Relaxed structures from a DFT study of the Σ19 (331)[1-10] symmetric tilt grain boundary in bcc Nb

They can include metastable forms and reference structures, such as a clean host or a free molecule. Learned potentials proposed many of the starting structures, and made any amorphous part.

The cleaved cell (Nb134), relaxed in r2SCAN under constraints:
134
Lattice="9.3435 0 0 2.3359 10.1818 0 0 0 38.621" pbc="T T F"
Nb 2.339 2.708 6.975
Nb 4.597 4.134 7.302
Nb 9.405 4.138 7.316
Nb 2.335 5.711 7.542
Nb 7.008 5.786 7.643
Nb 4.648 7.331 7.918
Nb 9.366 7.321 7.909
Nb 2.309 8.916 8.249
Nb 7.033 8.91 8.223
Nb 7.005 0.289 8.541
Nb 2.349 0.348 8.616
Nb 4.632 1.877 8.945
Nb 9.386 1.884 8.951
Nb 7.003 3.449 9.272
Nb 2.335 3.537 9.44
Nb 4.669 5.112 9.739
Nb 9.341 5.111 9.755
Nb 7.004 6.732 10.092
Nb 2.341 6.764 10.102
Nb 4.675 8.389 10.437
Nb 9.343 8.363 10.449
Nb 2.315 9.967 10.834
Nb 7.034 9.965 10.823
Nb 7.009 1.371 11.202
Nb 2.342 1.383 11.308
Nb 4.705 2.967 11.647
Nb 9.307 2.962 11.671
Nb 2.339 4.565 12.004
Nb 6.988 4.55 12.007
Nb 4.668 6.163 12.314
Nb 9.332 6.163 12.313
Nb 2.34 7.772 12.69
Nb 6.989 7.762 12.675
Nb 4.67 9.375 13.104
Nb 9.327 9.371 13.085
Nb 4.658 0.801 13.524
Nb 9.338 0.796 13.526
Nb 2.347 2.414 13.945
Nb 6.978 2.422 13.931
Nb 9.324 4.042 14.3
Nb 4.667 4.072 14.312
Nb 2.352 5.649 14.583
Nb 6.968 5.639 14.596
Nb 9.312 7.239 14.908
Nb 4.683 7.25 14.966
Nb 2.348 8.879 15.378
Nb 6.982 8.88 15.402
Nb 6.995 0.261 15.802
Nb 2.333 0.247 15.852
Nb 4.674 1.823 16.192
Nb 9.334 1.807 16.155
Nb 2.34 3.455 16.436
Nb 6.986 3.507 16.473
Nb 9.316 5.152 16.922
Nb 4.657 5.283 17.119
Nb 2.254 6.823 17.132
Nb 7.046 6.851 17.188
Nb 9.382 8.455 17.566
Nb 4.592 8.396 17.702
Nb 2.329 9.84 18.387
Nb 2.335 1.234 18.515
Nb 7.01 1.246 18.524
Nb 7.018 9.765 18.47
Nb 4.691 2.788 18.594
Nb 9.306 2.768 18.583
Nb 2.248 4.559 18.829
Nb 7.063 4.675 18.946
Nb 8.934 7.094 19.645
Nb 5.833 7.136 19.713
Nb 2.742 7.074 19.789
Nb 4.604 4.66 20.488
Nb 9.451 4.571 20.597
Nb 2.372 2.734 20.848
Nb 6.998 2.826 20.843
Nb 4.673 1.238 20.917
Nb 9.349 1.245 20.913
Nb 4.668 9.74 20.951
Nb 9.346 9.873 21.059
Nb 7.09 8.399 21.726
Nb 2.285 8.459 21.856
Nb 4.625 6.855 22.239
Nb 7.024 5.303 22.295
Nb 9.429 6.827 22.293
Nb 2.362 5.147 22.515
Nb 4.689 3.515 22.962
Nb 9.351 3.453 22.989
Nb 7.003 1.842 23.245
Nb 2.362 1.795 23.273
Nb 4.698 0.257 23.595
Nb 9.339 0.26 23.622
Nb 4.702 8.884 24.022
Nb 9.322 8.884 24.057
Nb 2.36 7.247 24.524
Nb 6.993 7.254 24.459
Nb 4.705 5.648 24.836
Nb 9.328 5.648 24.841
Nb 2.356 4.046 25.137
Nb 7.015 4.08 25.105
Nb 4.695 2.427 25.49
Nb 9.347 2.42 25.493
Nb 2.357 0.792 25.899
Nb 7.009 0.814 25.919
Nb 2.341 9.376 26.326
Nb 7.017 9.382 26.318
Nb 4.692 7.773 26.731
Nb 9.341 7.781 26.736
Nb 2.353 6.168 27.089
Nb 7.018 6.165 27.079
Nb 4.706 4.587 27.445
Nb 9.35 4.587 27.439
Nb 2.359 3.003 27.776
Nb 7.029 2.996 27.795
Nb 4.695 1.413 28.174
Nb 9.362 1.402 28.165
Nb 4.699 9.991 28.565
Nb 9.363 9.982 28.575
Nb 2.359 8.38 28.94
Nb 7.028 8.377 28.946
Nb 4.693 6.758 29.286
Nb 9.358 6.759 29.283
Nb 2.348 5.134 29.798
Nb 7.023 5.125 29.81
Nb 4.687 3.497 30.064
Nb 9.361 3.497 30.063
Nb 7.026 1.938 30.412
Nb 2.349 1.958 30.401
Nb 9.372 0.389 30.749
Nb 4.703 0.394 30.753
Nb 4.705 8.925 31.116
Nb 9.376 8.919 31.126
Nb 2.351 7.43 31.464
Nb 7.028 7.429 31.466
Nb 4.67 5.82 31.643
Nb 9.342 5.814 31.646

The cleaved cell (Nb134), relaxed in r2SCAN under constraints:
134
Lattice="9.3435 0 0 2.3359 10.1818 0 0 0 38.621" pbc="T T F"
Nb 2.136 2.637 6.806
Nb 9.411 4.113 7.01
Nb 2.422 5.689 7.416
Nb 7.099 5.746 7.436
Nb 9.396 7.275 7.625
Nb 4.718 7.461 7.679
Nb 2.253 8.885 7.977
Nb 7.053 8.891 7.98
Nb 6.94 0.289 8.307
Nb 2.3 0.354 8.348
Nb 4.618 1.907 8.67
Nb 9.317 1.883 8.701
Nb 7.053 3.451 9.035
Nb 2.327 3.52 9.192
Nb 4.779 5.103 9.346
Nb 9.377 5.112 9.499
Nb 2.381 6.74 9.829
Nb 7.035 6.722 9.848
Nb 9.339 8.344 10.188
Nb 4.678 8.371 10.184
Nb 2.296 9.958 10.568
Nb 7.009 9.966 10.57
Nb 6.971 1.362 10.931
Nb 2.346 1.374 11.028
Nb 4.714 2.965 11.335
Nb 9.317 2.969 11.44
Nb 2.385 4.57 11.726
Nb 6.979 4.564 11.737
Nb 9.344 6.149 12.066
Nb 4.687 6.156 12.058
Nb 2.339 7.766 12.413
Nb 6.994 7.768 12.425
Nb 4.659 9.378 12.833
Nb 9.326 9.371 12.826
Nb 4.658 0.801 13.257
Nb 9.338 0.796 13.259
Nb 2.347 2.414 13.678
Nb 6.978 2.422 13.664
Nb 9.324 4.042 14.033
Nb 4.667 4.072 14.045
Nb 2.352 5.649 14.316
Nb 6.968 5.639 14.328
Nb 9.312 7.239 14.641
Nb 4.683 7.25 14.699
Nb 2.348 8.879 15.111
Nb 6.982 8.88 15.135
Nb 6.995 0.261 15.535
Nb 2.333 0.247 15.585
Nb 4.674 1.823 15.924
Nb 9.334 1.807 15.888
Nb 2.34 3.455 16.169
Nb 6.986 3.507 16.206
Nb 9.316 5.152 16.654
Nb 4.657 5.283 16.852
Nb 2.254 6.823 16.865
Nb 7.046 6.851 16.921
Nb 9.382 8.455 17.299
Nb 4.592 8.396 17.434
Nb 2.329 9.84 18.12
Nb 2.335 1.234 18.248
Nb 7.018 9.765 18.203
Nb 7.01 1.246 18.257
Nb 4.691 2.788 18.327
Nb 9.306 2.768 18.316
Nb 2.248 4.559 18.561
Nb 7.063 4.675 18.678
Nb 5.833 7.136 19.446
Nb 8.934 7.094 19.378
Nb 2.742 7.074 19.522
Nb 4.604 4.66 20.221
Nb 9.451 4.571 20.33
Nb 9.349 1.245 20.646
Nb 2.372 2.734 20.58
Nb 6.998 2.826 20.575
Nb 4.673 1.238 20.65
Nb 4.668 9.74 20.684
Nb 9.346 9.873 20.792
Nb 7.09 8.399 21.459
Nb 2.285 8.459 21.589
Nb 7.024 5.303 22.027
Nb 9.429 6.827 22.026
Nb 4.625 6.855 21.972
Nb 2.362 5.147 22.248
Nb 4.689 3.515 22.694
Nb 9.351 3.453 22.722
Nb 2.362 1.795 23.006
Nb 7.003 1.842 22.978
Nb 4.698 0.257 23.328
Nb 9.339 0.26 23.354
Nb 4.702 8.884 23.754
Nb 9.322 8.884 23.79
Nb 6.993 7.254 24.192
Nb 2.36 7.247 24.256
Nb 4.705 5.648 24.569
Nb 9.328 5.648 24.573
Nb 7.015 4.08 24.838
Nb 2.356 4.046 24.87
Nb 4.695 2.427 25.223
Nb 9.347 2.42 25.225
Nb 2.357 0.792 25.631
Nb 7.009 0.814 25.652
Nb 2.342 9.378 26.07
Nb 7.024 9.386 26.05
Nb 4.694 7.771 26.457
Nb 9.345 7.783 26.469
Nb 2.357 6.172 26.826
Nb 7.018 6.177 26.821
Nb 4.674 4.579 27.162
Nb 9.387 4.588 27.158
Nb 7.03 2.993 27.491
Nb 2.362 2.994 27.553
Nb 4.665 1.403 27.914
Nb 9.394 1.395 27.909
Nb 4.699 9.982 28.304
Nb 9.365 10.003 28.322
Nb 2.363 8.365 28.682
Nb 7.031 8.382 28.688
Nb 4.701 6.74 29.053
Nb 9.368 6.749 29.051
Nb 7.034 5.16 29.365
Nb 2.355 5.081 29.518
Nb 4.731 3.496 29.838
Nb 9.325 3.496 29.838
Nb 7.036 1.975 30.147
Nb 2.346 1.92 30.216
Nb 4.667 0.341 30.514
Nb 9.399 0.342 30.53
Nb 4.732 8.952 30.864
Nb 9.358 8.957 30.86
Nb 2.363 7.43 31.153
Nb 7.042 7.343 31.259
Nb 4.762 5.753 31.482
Nb 9.309 5.768 31.487
Nb 7.033 4.336 31.815
